Relaxed structures from a DFT study of the (32-51) twin boundary in WC-type TaN

They can include metastable forms and reference structures, such as a clean host or a free molecule. Learned potentials proposed many of the starting structures, and made any amorphous part.

One form of the boundary (46 N and 46 Ta atoms), relaxed in r2SCAN:
92
Lattice="5.8473 0 0 0.6343 6.4427 0 0 0 27.1353" pbc="T T T"
N 3.023 6.02 -0.001
Ta 3.782 3.987 0.475
N 1.596 3.581 0.578
Ta 2.362 1.542 1.057
N 0.176 1.136 1.151
Ta 1.568 5.544 1.619
N 5.237 5.14 1.707
Ta 6.004 3.092 2.203
N 3.805 2.681 2.301
N 2.393 0.267 2.846
Ta 4.573 0.664 2.785
Ta 3.784 4.65 3.292
N 1.585 4.255 3.453
N 0.205 1.796 4.049
Ta 2.401 2.195 3.953
N 5.212 5.836 4.528
Ta 1.524 6.236 4.499
Ta 6.011 3.782 5.049
N 3.922 3.353 5.089
N 2.382 0.821 5.595
Ta 4.401 1.301 5.871
Ta 3.735 5.205 6.03
N 1.326 3.315 6.729
Ta 0.561 5.223 7.305
Ta 1.343 1.298 7.573
N 2.595 5.678 7.604
N 3.493 1.761 7.86
Ta 2.701 3.718 8.393
N 4.83 4.272 8.49
Ta 4.116 6.264 8.905
N 5.691 0.232 8.982
Ta 4.93 2.248 9.394
N 1.235 2.615 9.535
Ta 0.474 4.682 10.073
N 2.674 5.087 10.188
Ta 1.271 0.686 10.592
N 3.472 1.096 10.699
Ta 2.703 3.119 11.19
N 4.889 3.524 11.286
Ta 4.12 5.569 11.765
N 6.307 5.982 11.858
Ta 4.91 1.573 12.317
N 1.246 1.973 12.422
Ta 0.485 4.011 12.908
N 2.673 4.42 13.008
Ta 1.271 0.014 13.473
N 3.458 0.422 13.567
Ta 2.7 2.456 14.043
N 4.886 2.862 14.145
Ta 4.119 4.9 14.625
N 6.305 5.306 14.718
Ta 4.914 0.898 15.186
N 1.244 1.302 15.275
Ta 0.477 3.351 15.771
N 2.677 3.762 15.868
Ta 1.909 5.778 16.353
N 4.088 6.176 16.414
Ta 2.698 1.792 16.86
N 4.897 2.188 17.02
Ta 4.081 4.248 17.521
N 6.277 4.646 17.616
Ta 4.957 0.206 18.067
N 1.27 0.607 18.096
Ta 0.47 2.66 18.616
N 2.56 3.09 18.656
N 4.099 5.622 19.162
Ta 2.081 5.142 19.438
Ta 2.746 1.238 19.597
N 5.155 3.127 20.297
Ta 5.921 1.219 20.873
Ta 5.139 5.145 21.141
N 3.886 0.765 21.172
N 2.989 4.682 21.427
Ta 3.78 2.724 21.961
N 1.651 2.171 22.058
Ta 2.365 0.179 22.472
N 0.79 6.211 22.55
Ta 1.551 4.194 22.961
N 5.247 3.827 23.103
Ta 6.008 1.761 23.641
N 3.807 1.356 23.756
Ta 5.211 5.757 24.16
N 3.009 5.346 24.266
Ta 3.779 3.324 24.757
N 1.592 2.918 24.853
Ta 2.362 0.874 25.333
N 0.175 0.461 25.426
Ta 1.571 4.87 25.885
N 5.236 4.469 25.99
Ta 5.997 2.432 26.476
N 3.809 2.023 26.576
Ta 5.21 6.428 27.041

One form of the boundary (42 N and 42 Ta atoms), relaxed in r2SCAN:
84
Lattice="5.8473 0 0 0.6343 6.4427 0 0 0 25.6981" pbc="T T T"
Ta 4.251 2.052 0.291
N 2.068 1.649 0.375
Ta 3.469 6.044 0.835
N 1.281 5.641 0.923
Ta 2.034 3.622 1.442
N 5.676 3.214 1.539
Ta 0.625 1.164 1.974
N 4.274 0.745 2.088
N 3.494 4.766 2.609
Ta 5.688 5.162 2.587
Ta 4.23 2.736 3.177
N 2.036 2.341 3.3
Ta 2.855 0.209 3.71
N 1.417 6.334 3.671
Ta 1.947 4.338 4.317
N 4.331 1.243 4.839
Ta 0.481 1.711 4.753
Ta 4.825 4.747 5.69
N 0.972 5.037 6.006
N 1.836 1.252 6.326
Ta 3.827 1.771 6.668
N 3.176 3.765 6.916
Ta 1.041 3.153 6.981
Ta 2.37 5.778 7.354
N 4.52 6.059 7.409
N 5.313 2.157 8.143
Ta 4.481 4.14 8.565
N 0.841 4.596 8.682
Ta 5.226 0.184 9.074
N 1.501 0.511 9.234
Ta 0.852 2.587 9.74
N 3.006 3.079 9.872
Ta 2.234 5.064 10.268
N 4.432 5.481 10.338
Ta 3.014 1.075 10.795
N 5.198 1.458 10.92
Ta 4.436 3.505 11.419
N 0.786 3.916 11.52
Ta 5.861 5.953 11.969
N 2.21 6.358 12.074
Ta 0.813 1.949 12.554
N 3.001 2.348 12.652
Ta 2.231 4.391 13.14
N 4.414 4.793 13.224
Ta 3.012 0.399 13.684
N 5.2 0.802 13.772
Ta 4.448 2.821 14.291
N 0.806 3.228 14.388
Ta 5.857 5.279 14.823
N 2.208 5.698 14.937
Ta 0.794 1.28 15.436
N 2.987 1.677 15.458
Ta 2.251 3.707 16.026
N 4.446 4.102 16.149
N 5.064 0.108 16.52
Ta 3.627 6.233 16.559
Ta 4.535 2.105 17.166
Ta 6.001 4.732 17.602
N 2.151 5.2 17.688
Ta 1.656 1.696 18.539
N 5.509 1.406 18.855
N 4.645 5.191 19.175
Ta 2.655 4.672 19.517
N 3.306 2.678 19.765
Ta 5.44 3.289 19.83
Ta 4.112 0.665 20.203
N 1.962 0.384 20.258
N 1.168 4.286 20.992
Ta 2.001 2.303 21.414
N 5.641 1.846 21.531
Ta 1.255 6.258 21.923
N 4.98 5.931 22.083
Ta 5.63 3.856 22.59
N 3.476 3.364 22.721
Ta 4.248 1.379 23.117
N 2.049 0.962 23.187
Ta 3.467 5.368 23.644
N 1.283 4.984 23.769
Ta 2.046 2.938 24.268
N 5.696 2.527 24.369
Ta 0.62 0.49 24.818
N 4.272 0.085 24.923
Ta 5.669 4.493 25.403
N 3.481 4.095 25.501

One form of the boundary (42 N and 42 Ta atoms), relaxed in r2SCAN:
84
Lattice="5.8473 0 0 0.6343 6.4427 0 0 0 25.023" pbc="T T T"
N 2.394 4.682 0.068
Ta 3.157 2.649 0.545
N 0.969 2.244 0.635
Ta 1.729 0.208 1.119
N 6.036 6.244 1.207
Ta 0.955 4.201 1.699
N 4.608 3.798 1.772
N 3.171 1.362 2.331
Ta 5.364 1.775 2.266
Ta 4.601 5.748 2.804
N 2.396 5.336 2.937
Ta 3.162 3.329 3.421
N 0.966 2.937 3.505
Ta 1.685 0.886 3.994
N 5.386 0.501 4.065
N 4.754 4.494 4.55
Ta 1.024 4.836 4.671
N 3.147 1.915 4.99
Ta 5.229 2.505 5.202
Ta 3.921 0.02 5.504
N 2.501 6.042 5.687
Ta 2.041 2.406 6.665
N 4.107 3.083 7.01
Ta 3.192 4.985 7.313
N 5.34 5.564 7.388
Ta 4.211 1.12 7.989
N 0.498 1.618 8.046
Ta 5.546 3.611 8.402
N 1.854 3.966 8.579
Ta 1.094 6.035 9.018
N 3.282 6.396 9.117
Ta 1.896 2.019 9.611
N 4.101 2.457 9.747
Ta 3.325 4.464 10.203
N 5.518 4.873 10.268
Ta 4.117 0.458 10.773
N 0.458 0.865 10.852
Ta 5.538 2.913 11.328
N 1.874 3.316 11.431
Ta 1.11 5.348 11.905
N 3.299 5.755 12.004
Ta 1.899 1.35 12.478
N 4.088 1.76 12.58
Ta 3.324 3.794 13.057
N 5.512 4.199 13.146
Ta 4.753 6.235 13.63
N 0.446 0.199 13.718
Ta 5.526 2.241 14.211
N 1.874 2.645 14.284
Ta 1.118 4.667 14.778
N 3.311 5.081 14.843
Ta 1.88 0.694 15.316
N 4.085 1.107 15.449
Ta 3.319 3.114 15.932
N 5.515 3.506 16.016
Ta 4.797 5.557 16.506
N 1.096 5.941 16.576
N 1.727 1.949 17.061
Ta 5.458 1.607 17.182
N 3.335 4.528 17.501
Ta 1.253 3.938 17.713
Ta 2.561 6.423 18.016
N 3.98 0.401 18.199
Ta 4.44 4.036 19.177
N 2.375 3.36 19.521
Ta 3.29 1.458 19.824
N 1.142 0.879 19.899
Ta 2.27 5.323 20.5
N 5.984 4.825 20.557
Ta 0.935 2.831 20.914
N 4.628 2.476 21.091
Ta 5.388 0.407 21.53
N 3.199 0.046 21.628
Ta 4.585 4.423 22.122
N 2.38 3.986 22.259
Ta 3.157 1.979 22.714
N 0.963 1.57 22.78
Ta 2.365 5.985 23.285
N 6.024 5.578 23.364
Ta 0.944 3.53 23.84
N 4.608 3.127 23.942
Ta 5.372 1.094 24.416
N 3.182 0.688 24.515
Ta 4.583 5.092 24.989

One form of the boundary (84 N and 84 Ta atoms), relaxed in r2SCAN:
168
Lattice="11.6946 0 0 0.6343 6.4427 0 0 0 25.2539" pbc="T T T"
N 2.64 2.801 0.032
N 8.495 2.808 0.053
Ta 3.413 0.767 0.52
Ta 9.263 0.766 0.529
N 1.219 0.363 0.615
N 7.072 0.359 0.62
Ta 2.609 4.772 1.074
Ta 8.462 4.777 1.103
N 0.433 4.369 1.169
N 6.288 4.369 1.16
N 4.86 1.897 1.748
Ta 1.196 2.319 1.65
Ta 7.065 2.315 1.665
N 10.698 1.908 1.767
N 4.068 5.935 2.317
N 9.918 5.935 2.332
Ta 6.259 6.323 2.259
Ta 12.101 6.329 2.256
Ta 4.827 3.867 2.743
N 2.64 3.468 2.822
Ta 10.667 3.883 2.78
N 8.496 3.488 2.917
N 7.151 1.077 3.443
Ta 3.461 1.432 3.444
N 1.211 1.013 3.541
Ta 9.289 1.431 3.456
N 6.23 4.929 3.924
N 12.124 5.057 4.016
Ta 2.606 5.449 3.968
Ta 8.395 5.481 4.03
N 4.944 2.587 4.499
Ta 1.162 2.963 4.454
Ta 7.012 3.024 4.47
N 10.761 2.597 4.577
N 3.449 0.117 5.12
N 9.369 0.087 5.108
Ta 11.389 0.565 5.366
N 2.687 3.899 5.353
Ta 4.763 4.453 5.527
Ta 10.62 4.47 5.54
Ta 5.331 0.819 5.701
N 7.576 6.173 5.879
Ta 7.491 4.349 6.887
Ta 1.647 4.437 6.928
Ta 8.324 0.51 7.236
N 9.595 4.867 7.209
Ta 2.469 0.491 7.279
N 3.787 4.935 7.291
N 10.444 1.018 7.491
N 4.586 1.018 7.588
Ta 9.739 2.949 8.072
Ta 3.896 2.981 8.098
N 6.041 3.502 8.233
N 11.866 3.5 8.203
Ta 11.112 5.487 8.536
Ta 5.292 5.472 8.59
N 1.618 5.889 8.64
N 7.465 5.877 8.665
Ta 0.25 1.469 9.034
Ta 6.107 1.47 9.077
N 2.401 1.829 9.18
N 8.262 1.828 9.175
Ta 1.634 3.901 9.731
Ta 7.492 3.904 9.732
N 9.69 4.308 9.835
N 3.839 4.309 9.865
Ta 8.919 6.349 10.252
Ta 3.063 6.352 10.269
N 4.633 0.313 10.381
N 10.483 0.311 10.352
Ta 9.719 2.333 10.849
Ta 3.869 2.336 10.866
N 11.903 2.744 10.949
N 6.056 2.742 10.96
Ta 5.281 4.793 11.444
Ta 11.131 4.791 11.425
N 1.623 5.203 11.525
N 7.473 5.203 11.528
Ta 0.227 0.789 11.982
Ta 6.074 0.788 11.994
N 2.412 1.19 12.089
N 8.265 1.188 12.079
Ta 1.654 3.228 12.572
Ta 7.5 3.231 12.561
N 3.834 3.635 12.68
N 9.689 3.642 12.659
Ta 8.916 5.676 13.147
Ta 3.066 5.677 13.156
N 5.257 6.084 13.247
N 11.11 6.08 13.242
Ta 3.866 1.665 13.73
Ta 9.72 1.67 13.701
N 6.041 2.074 13.787
N 11.896 2.074 13.796
Ta 5.263 4.127 14.291
Ta 11.132 4.123 14.277
N 1.631 4.535 14.394
N 7.469 4.546 14.375
Ta 0.228 0.114 14.883
Ta 6.07 0.12 14.886
N 8.261 0.507 14.944
N 2.411 0.508 14.959
Ta 1.662 2.56 15.407
Ta 7.502 2.576 15.369
N 9.689 2.975 15.449
N 3.833 2.954 15.544
Ta 3.04 5.011 16.083
Ta 8.867 5.01 16.071
N 5.178 5.366 16.07
N 11.118 5.429 16.168
Ta 9.723 0.994 16.595
N 0.204 1.385 16.643
N 6.099 1.514 16.55
Ta 3.934 0.962 16.657
Ta 5.317 3.419 17.097
Ta 11.167 3.48 17.081
N 7.385 3.856 17.125
N 1.568 3.845 17.204
N 8.88 6.326 17.747
N 2.96 6.355 17.735
N 9.642 2.544 17.98
Ta 0.94 5.878 17.992
Ta 1.709 1.973 18.167
Ta 7.566 1.989 18.154
Ta 6.998 5.624 18.328
N 4.753 0.27 18.506
Ta 4.838 2.093 19.514
Ta 10.682 2.005 19.555
N 2.734 1.575 19.836
N 8.542 1.507 19.918
Ta 4.005 5.933 19.863
Ta 9.86 5.952 19.905
N 1.885 5.425 20.118
N 7.743 5.424 20.214
Ta 2.59 3.493 20.699
Ta 8.433 3.461 20.725
N 0.463 2.943 20.83
N 6.287 2.94 20.86
Ta 1.217 0.955 21.162
Ta 7.037 0.971 21.217
N 4.864 0.566 21.292
N 10.711 0.554 21.267
Ta 6.222 4.972 21.704
Ta 12.079 4.974 21.661
N 4.067 4.615 21.802
N 9.928 4.614 21.807
Ta 4.837 2.539 22.359
Ta 10.695 2.542 22.358
N 2.639 2.135 22.462
N 8.49 2.133 22.491
Ta 3.41 0.093 22.879
Ta 9.266 0.091 22.896
N 1.846 6.131 22.978
N 7.696 6.13 23.008
Ta 2.61 4.109 23.476
Ta 8.46 4.107 23.492
N 0.425 3.699 23.576
N 6.272 3.7 23.587
Ta 1.197 1.652 24.052
Ta 7.048 1.65 24.071
N 4.856 1.24 24.155
N 10.706 1.24 24.152
Ta 6.255 5.654 24.621
Ta 12.102 5.654 24.609
N 4.064 5.255 24.706
N 9.917 5.252 24.715
Ta 4.829 3.211 25.188
Ta 10.675 3.215 25.199

One form of the boundary (46 N and 46 Ta atoms), relaxed in r2SCAN:
92
Lattice="5.8473 0 0 0.6343 6.4427 0 0 0 28.2601" pbc="T T T"
N 2.833 5.833 0.021
Ta 3.592 3.8 0.492
N 1.413 3.394 0.581
Ta 2.195 1.344 1.072
N 5.839 0.932 1.176
N 5.051 4.966 1.74
Ta 1.398 5.355 1.668
Ta 5.823 2.9 2.19
N 3.612 2.481 2.323
N 2.269 0.112 2.822
Ta 4.391 0.474 2.844
Ta 3.544 4.514 3.321
N 1.43 3.939 3.362
N 5.884 1.717 3.941
Ta 2.172 1.999 3.946
N 4.822 5.655 4.627
Ta 5.776 3.728 4.907
N 3.532 3.427 5.072
Ta 5.798 0.483 5.579
N 1.281 5.028 5.979
N 2.053 0.911 6.116
Ta 3.294 5.284 6.261
Ta 3.699 2.107 6.572
N 5.756 2.288 6.651
Ta 6.198 4.066 7.611
Ta 1.371 1.463 8.281
N 3.474 1.908 8.595
Ta 2.921 3.917 8.903
N 5.035 4.408 9.192
Ta 4.336 6.409 9.431
N 5.842 0.488 9.638
Ta 5.087 2.427 10.08
N 1.418 2.824 10.191
Ta 0.685 4.888 10.6
N 2.868 5.28 10.682
Ta 1.459 0.875 11.182
N 3.639 1.27 11.297
Ta 2.876 3.313 11.774
N 5.078 3.723 11.873
Ta 4.305 5.759 12.331
N 0.646 6.171 12.438
Ta 5.092 1.757 12.919
N 1.434 2.162 13.012
Ta 0.668 4.206 13.476
N 2.853 4.615 13.577
Ta 1.451 0.204 14.062
N 3.648 0.609 14.151
Ta 2.89 2.642 14.622
N 5.068 3.048 14.711
Ta 4.287 5.098 15.202
N 0.643 5.511 15.306
Ta 5.084 1.087 15.798
N 1.431 1.477 15.87
Ta 0.658 3.542 16.32
N 2.87 3.962 16.453
Ta 2.09 5.969 16.974
N 4.213 6.331 16.952
Ta 2.938 1.929 17.451
N 5.051 2.504 17.492
Ta 4.31 4.444 18.076
N 0.597 4.726 18.071
N 1.66 0.788 18.757
Ta 0.705 2.715 19.037
N 2.95 3.016 19.202
Ta 0.684 5.96 19.71
N 5.201 1.414 20.109
N 4.428 5.532 20.246
Ta 3.188 1.159 20.392
Ta 2.783 4.336 20.702
N 0.725 4.154 20.781
Ta 0.284 2.376 21.741
Ta 5.111 4.98 22.411
N 3.008 4.535 22.725
Ta 3.561 2.525 23.033
N 1.446 2.034 23.323
Ta 2.146 0.034 23.561
N 0.64 5.954 23.768
Ta 1.395 4.016 24.21
N 5.063 3.618 24.321
Ta 5.797 1.555 24.73
N 3.614 1.163 24.812
Ta 5.023 5.567 25.312
N 2.842 5.173 25.427
Ta 3.606 3.129 25.904
N 1.404 2.72 26.003
Ta 2.177 0.684 26.461
N 5.836 0.272 26.568
Ta 1.389 4.685 27.049
N 5.048 4.28 27.142
Ta 5.813 2.236 27.606
N 3.628 1.828 27.707
Ta 5.03 6.238 28.192

The cleaved cell (46 N and 46 Ta atoms, net moment 2.8 μB), relaxed in r2SCAN:
92
Lattice="5.8473 0 0 0.6343 6.4427 0 0 0 40.1353" pbc="T T F"
N 1.292 3.263 6.941
Ta 0.651 5.036 7.296
N 2.559 5.763 7.511
Ta 1.324 1.34 7.811
N 3.369 1.753 8.079
Ta 2.767 3.752 8.366
N 4.889 4.303 8.504
Ta 4.09 6.264 8.939
N 5.665 0.23 9.015
Ta 4.886 2.252 9.496
N 1.25 2.647 9.636
Ta 0.484 4.7 10.098
N 2.684 5.09 10.203
Ta 1.265 0.698 10.664
N 3.468 1.095 10.772
Ta 2.702 3.131 11.24
N 4.886 3.541 11.334
Ta 4.12 5.576 11.81
N 6.306 5.986 11.907
Ta 4.909 1.579 12.381
N 1.245 1.985 12.482
Ta 0.483 4.021 12.957
N 2.67 4.43 13.055
Ta 1.27 0.022 13.529
N 3.457 0.429 13.62
Ta 2.698 2.466 14.098
N 4.884 2.872 14.198
Ta 4.119 4.909 14.676
N 6.304 5.314 14.77
Ta 4.913 0.906 15.242
N 1.243 1.31 15.329
Ta 0.476 3.359 15.824
N 2.676 3.77 15.92
Ta 1.909 5.786 16.406
N 4.088 6.184 16.466
Ta 2.697 1.801 16.914
N 4.897 2.196 17.073
Ta 4.081 4.255 17.573
N 6.276 4.654 17.667
Ta 4.958 0.214 18.12
N 1.271 0.615 18.15
Ta 0.469 2.67 18.673
N 2.559 3.098 18.707
N 4.102 5.628 19.216
Ta 2.081 5.149 19.492
Ta 2.751 1.248 19.65
N 5.137 3.121 20.35
Ta 5.921 1.22 20.926
N 3.887 0.764 21.226
Ta 5.138 5.143 21.19
N 2.989 4.684 21.48
Ta 3.779 2.723 22.014
N 1.649 2.17 22.113
Ta 2.365 0.179 22.525
N 0.79 6.211 22.604
Ta 1.551 4.195 23.013
N 5.247 3.827 23.155
Ta 6.007 1.761 23.694
N 3.806 1.355 23.81
Ta 5.21 5.757 24.212
N 3.009 5.347 24.32
Ta 3.778 3.324 24.81
N 1.592 2.918 24.906
Ta 2.362 0.874 25.387
N 0.174 0.46 25.479
Ta 1.572 4.869 25.937
N 5.236 4.468 26.043
Ta 5.997 2.432 26.528
N 3.811 2.021 26.628
Ta 5.21 6.427 27.091
N 3.024 6.018 27.189
Ta 3.785 3.984 27.661
N 1.6 3.578 27.765
Ta 2.363 1.543 28.248
N 0.177 1.139 28.342
Ta 1.571 5.541 28.804
N 5.238 5.135 28.9
Ta 6.01 3.098 29.397
N 3.813 2.686 29.475
N 2.381 0.252 30.031
Ta 4.575 0.654 29.955
Ta 3.793 4.643 30.493
N 1.604 4.256 30.623
N 0.186 1.826 31.239
Ta 2.364 2.222 31.156
Ta 1.599 6.208 31.682
N 5.229 5.777 31.758
Ta 5.989 3.786 32.247
N 3.897 3.359 32.305
Ta 4.482 1.296 32.738
N 2.501 0.789 32.784
Ta 3.672 5.272 33.194

The cleaved cell (46 N and 46 Ta atoms, net moment 0.8 μB), relaxed in r2SCAN:
92
Lattice="5.8473 0 0 0.6343 6.4427 0 0 0 40.1353" pbc="T T F"
N 3.505 1.686 6.632
Ta 2.864 3.459 6.986
N 4.773 4.186 7.202
Ta 4.172 6.205 7.501
N 5.582 0.175 7.77
Ta 4.98 2.175 8.057
N 1.255 2.726 8.195
Ta 6.304 4.686 8.631
N 2.665 5.095 8.706
Ta 1.252 0.675 9.186
N 3.464 1.071 9.326
Ta 2.697 3.123 9.789
N 4.897 3.514 9.895
Ta 4.112 5.564 10.355
N 6.315 5.96 10.463
Ta 4.917 1.553 10.93
N 1.252 1.964 11.023
Ta 0.486 4 11.503
N 2.673 4.41 11.6
Ta 1.273 0.001 12.073
N 3.459 0.408 12.169
Ta 2.7 2.443 12.643
N 4.886 2.852 12.746
Ta 4.12 4.889 13.224
N 6.306 5.294 13.318
Ta 4.916 0.885 13.789
N 1.246 1.29 13.875
Ta 0.479 3.339 14.37
N 2.678 3.749 14.466
Ta 1.911 5.766 14.953
N 4.091 6.163 15.014
Ta 2.701 1.78 15.461
N 4.9 2.175 15.62
Ta 4.084 4.235 16.12
N 6.279 4.633 16.214
Ta 4.961 0.193 16.667
N 1.274 0.594 16.696
Ta 0.473 2.649 17.217
N 2.564 3.077 17.256
N 4.104 5.608 17.763
Ta 2.086 5.128 18.041
Ta 2.75 1.225 18.198
N 5.162 3.114 18.9
Ta 5.925 1.206 19.474
Ta 5.143 5.131 19.743
N 3.89 0.752 19.773
N 2.993 4.669 20.028
Ta 3.784 2.711 20.562
N 1.655 2.157 20.659
Ta 2.369 0.166 21.074
N 0.794 6.197 21.151
Ta 1.555 4.182 21.563
N 5.251 3.815 21.704
Ta 6.011 1.748 22.242
N 3.81 1.343 22.357
Ta 5.214 5.744 22.761
N 3.013 5.334 22.868
Ta 3.782 3.312 23.36
N 1.596 2.906 23.454
Ta 2.365 0.862 23.934
N 0.177 0.448 24.025
Ta 1.575 4.858 24.488
N 5.238 4.456 24.592
Ta 5.999 2.421 25.076
N 3.812 2.012 25.175
Ta 5.211 6.415 25.638
N 3.024 6.007 25.737
Ta 3.788 3.977 26.221
N 1.603 3.57 26.315
Ta 2.363 1.533 26.792
N 0.176 1.121 26.876
Ta 1.577 5.527 27.356
N 5.237 5.124 27.458
Ta 5.999 3.085 27.938
N 3.815 2.688 28.034
Ta 4.575 0.643 28.488
N 2.392 0.243 28.58
Ta 3.804 4.648 29.1
N 1.583 4.242 29.207
N 6.016 1.776 29.714
Ta 2.372 2.222 29.666
Ta 1.561 6.202 30.207
N 5.234 5.805 30.292
N 3.896 3.412 30.914
Ta 6.006 3.743 30.85
N 2.525 0.873 31.252
Ta 4.587 1.286 31.333
Ta 3.653 5.39 31.964
Ta 1.404 1.664 32.669
N 0.956 3.561 32.907
Ta 0.675 5.458 33
N 2.357 6.24 33.503
